Relaxed structures: R-3m SrSn2As2(0001) on I4/mmm TiAl3(112)

7 cells of SrSn2As2(0001) on 4 of TiAl3(112), with [5-4-10] along [1-10]; the film is strained by +4.3% and −3.6% in the plane and −0.1% along its normal. The learned potential PET-MAD placed the film on the substrate, for up to three pairs of terminations. DFT then relaxed up to 6 Å on each side of the interface, with the rest of the substrate held and the rest of the film rigid, and the same atoms of each slab alone.

The interface (72 Al, 28 As, 28 Sn, 14 Sr and 24 Ti atoms), relaxed in r2SCAN+rVV10:
166
Lattice="0 10.7922 0 -10.1089 -5.3961 0 0 0 43.2" pbc="T T F"
Al -7.389 0.003 6.838
Al -2.335 0.003 6.838
Al -7.389 5.4 6.838
Al -2.335 5.4 6.838
Al -9.789 -4.007 6.891
Ti -7.196 -2.696 6.945
Al -9.791 -1.381 6.892
Al -4.737 -1.381 6.892
Al -9.789 1.389 6.891
Al -4.735 1.389 6.891
Ti -7.196 2.7 6.945
Ti -2.141 2.7 6.945
Al -9.791 4.015 6.892
Al -4.737 4.015 6.892
Al -4.735 6.785 6.891
Ti -2.141 8.097 6.945
Ti -5.78 0.001 9.134
Ti -0.726 0.001 9.134
Ti -5.78 5.397 9.134
Ti -0.726 5.397 9.134
Al -8.3 -4.047 9.162
Al -5.748 -2.697 9.198
Al -8.299 -1.349 9.163
Al -3.244 -1.349 9.163
Al -8.3 1.349 9.162
Al -3.245 1.349 9.162
Al -5.748 2.699 9.198
Al -0.694 2.699 9.198
Al -8.299 4.047 9.163
Al -3.244 4.047 9.163
Al -3.245 6.745 9.162
Al -0.694 8.095 9.198
Ti -9.375 -2.698 11.444
Al -6.848 -1.349 11.444
Al -9.375 0 11.444
Al -4.321 0 11.444
Al -6.848 1.349 11.444
Al -1.793 1.349 11.444
Ti -9.375 2.698 11.444
Ti -4.321 2.698 11.444
Al -6.848 4.047 11.444
Al -1.793 4.047 11.444
Al -9.375 5.396 11.444
Al -4.321 5.396 11.444
Al -6.848 6.745 11.444
Al -1.793 6.745 11.444
Ti -4.321 8.094 11.444
Al -1.793 9.443 11.444
Al -7.935 -2.698 13.725
Al -5.408 -1.349 13.725
Ti -7.935 0 13.725
Ti -2.88 0 13.725
Al -5.408 1.349 13.725
Al -0.353 1.349 13.725
Al -7.935 2.698 13.725
Al -2.88 2.698 13.725
Al -5.408 4.047 13.725
Al -0.353 4.047 13.725
Ti -7.935 5.396 13.725
Ti -2.88 5.396 13.725
Al -5.408 6.745 13.725
Al -0.353 6.745 13.725
Al -2.88 8.094 13.725
Al -0.353 9.443 13.725
Al -8.987 -4.051 16.01
Al -9.017 -1.336 15.992
Al -3.955 -1.333 16.026
Al -6.44 0.007 16.001
Al -1.414 0.012 15.966
Al -9.021 1.343 16.007
Al -3.947 1.362 16.041
Ti -1.409 2.724 16.045
Al -9.027 4.044 16.001
Al -3.981 4.052 15.968
Al -6.509 5.401 15.964
Al -1.444 5.407 15.979
Al -3.957 6.744 15.995
Ti -6.474 -2.687 16.063
Ti -6.496 2.696 16.062
Ti -1.444 8.098 16.055
Al -7.582 -1.302 18.241
Al -2.396 1.339 18.233
Al -2.582 4.073 18.192
Ti -10.084 5.393 18.212
Ti -5.08 5.387 18.167
Al -9.908 -2.739 18.342
Al -2.448 -1.293 18.296
Al -7.556 1.32 18.291
Al -10.004 2.693 18.344
Al -7.558 4.103 18.254
Ti -0.053 5.348 18.255
Al -7.493 6.721 18.317
Al -2.506 6.685 18.308
Al -4.865 8.077 18.34
Ti -5.011 0.024 18.354
Al -4.976 2.722 18.405
Sn -9.61 -4.987 20.897
Sn -6.419 -1.968 20.861
Sn -3.844 0.979 20.876
Sn -0.726 4.249 20.887
Sn -5.13 5.091 20.884
Sn -2.17 8.142 20.909
Sn -7.841 1.976 21.018
As -3.177 3.439 22.096
As -0.203 6.635 22.221
As -9.02 -2.683 22.253
As -7.482 4.372 22.293
As -4.534 7.399 22.321
As -1.826 -0.341 22.365
As -6.139 0.336 22.434
Sr -5.56 2.796 24.244
Sr -2.646 5.85 24.228
Sr -8.493 -0.324 24.308
Sr -1.25 2.018 24.274
Sr -9.877 3.585 24.268
Sr -6.989 6.68 24.267
Sr -4.125 -1.069 24.353
As -9.39 -4.868 26.233
As -6.502 -1.785 26.233
As -3.613 1.299 26.233
As -7.946 2.069 26.233
As -0.725 4.382 26.233
As -5.058 5.153 26.233
As -2.169 8.237 26.233
Sn -8.918 -2.554 27.585
Sn -1.697 -0.242 27.585
Sn -6.029 0.529 27.585
Sn -3.141 3.613 27.585
Sn -7.473 4.384 27.585
Sn -0.253 6.696 27.585
Sn -4.585 7.467 27.585
Sn -4.07 -0.99 29.821
Sn -8.403 -0.219 29.821
Sn -1.182 2.094 29.821
Sn -5.514 2.865 29.821
Sn -9.847 3.636 29.821
Sn -2.626 5.948 29.821
Sn -6.958 6.719 29.821
As -9.376 -4.842 31.171
As -6.487 -1.759 31.171
As -3.599 1.325 31.171
As -7.932 2.096 31.171
As -0.711 4.408 31.171
As -5.043 5.179 31.171
As -2.155 8.263 31.171
Sr -8.872 -2.487 33.143
Sr -1.651 -0.175 33.143
Sr -5.984 0.596 33.143
Sr -3.095 3.68 33.143
Sr -7.428 4.451 33.143
Sr -0.207 6.763 33.143
Sr -4.54 7.534 33.143
As -4.03 -0.899 35.065
As -8.363 -0.128 35.065
As -1.142 2.184 35.065
As -5.474 2.955 35.065
As -9.807 3.726 35.065
As -2.586 6.039 35.065
As -6.919 6.81 35.065
Sn -9.322 -4.734 36.447
Sn -6.434 -1.65 36.447
Sn -3.545 1.433 36.447
Sn -7.878 2.204 36.447
Sn -0.657 4.517 36.447
Sn -4.989 5.288 36.447
Sn -2.101 8.371 36.447

The strained slab of R-3m SrSn2As2(0001) alone (28 As, 28 Sn and 14 Sr atoms), relaxed in r2SCAN+rVV10:
70
Lattice="0 10.7922 0 -10.1089 -5.3961 0 0 0 28.8" pbc="T T F"
Sn -9.461 -4.959 6.613
Sn -6.572 -1.875 6.613
Sn -3.684 1.208 6.613
Sn -8.017 1.979 6.613
Sn -0.796 4.292 6.613
Sn -5.128 5.062 6.612
Sn -2.24 8.146 6.613
As -8.976 -2.623 8.002
As -1.756 -0.31 8.002
As -6.088 0.461 8.002
As -3.2 3.544 8.002
As -7.532 4.315 8.002
As -0.311 6.628 8.002
As -4.644 7.399 8.002
Sr -4.137 -1.038 9.96
Sr -8.47 -0.267 9.96
Sr -1.249 2.045 9.96
Sr -5.581 2.816 9.96
Sr -9.914 3.587 9.96
Sr -2.693 5.9 9.96
Sr -7.026 6.671 9.96
As -9.406 -4.846 11.93
As -6.518 -1.763 11.93
As -3.63 1.321 11.93
As -7.962 2.092 11.93
As -0.742 4.404 11.93
As -5.074 5.175 11.93
As -2.186 8.259 11.93
Sn -8.934 -2.532 13.282
Sn -1.713 -0.219 13.282
Sn -6.046 0.552 13.282
Sn -3.158 3.635 13.282
Sn -7.49 4.406 13.282
Sn -0.269 6.719 13.282
Sn -4.602 7.489 13.282
Sn -4.087 -0.967 15.518
Sn -8.419 -0.197 15.518
Sn -1.198 2.116 15.518
Sn -5.531 2.887 15.518
Sn -9.863 3.658 15.518
Sn -2.643 5.971 15.518
Sn -6.975 6.741 15.518
As -9.392 -4.82 16.868
As -6.504 -1.737 16.868
As -3.616 1.347 16.868
As -7.948 2.118 16.868
As -0.727 4.43 16.868
As -5.06 5.201 16.868
As -2.171 8.285 16.868
Sr -8.888 -2.465 18.84
Sr -1.668 -0.152 18.84
Sr -6 0.619 18.84
Sr -3.112 3.702 18.84
Sr -7.444 4.473 18.84
Sr -0.224 6.786 18.84
Sr -4.556 7.556 18.84
As -4.047 -0.877 20.762
As -8.379 -0.106 20.762
As -1.159 2.207 20.762
As -5.491 2.978 20.762
As -9.823 3.749 20.762
As -2.603 6.061 20.762
As -6.935 6.832 20.762
Sn -9.338 -4.711 22.144
Sn -6.45 -1.628 22.144
Sn -3.562 1.456 22.144
Sn -7.894 2.227 22.144
Sn -0.674 4.539 22.144
Sn -5.006 5.31 22.144
Sn -2.118 8.393 22.144
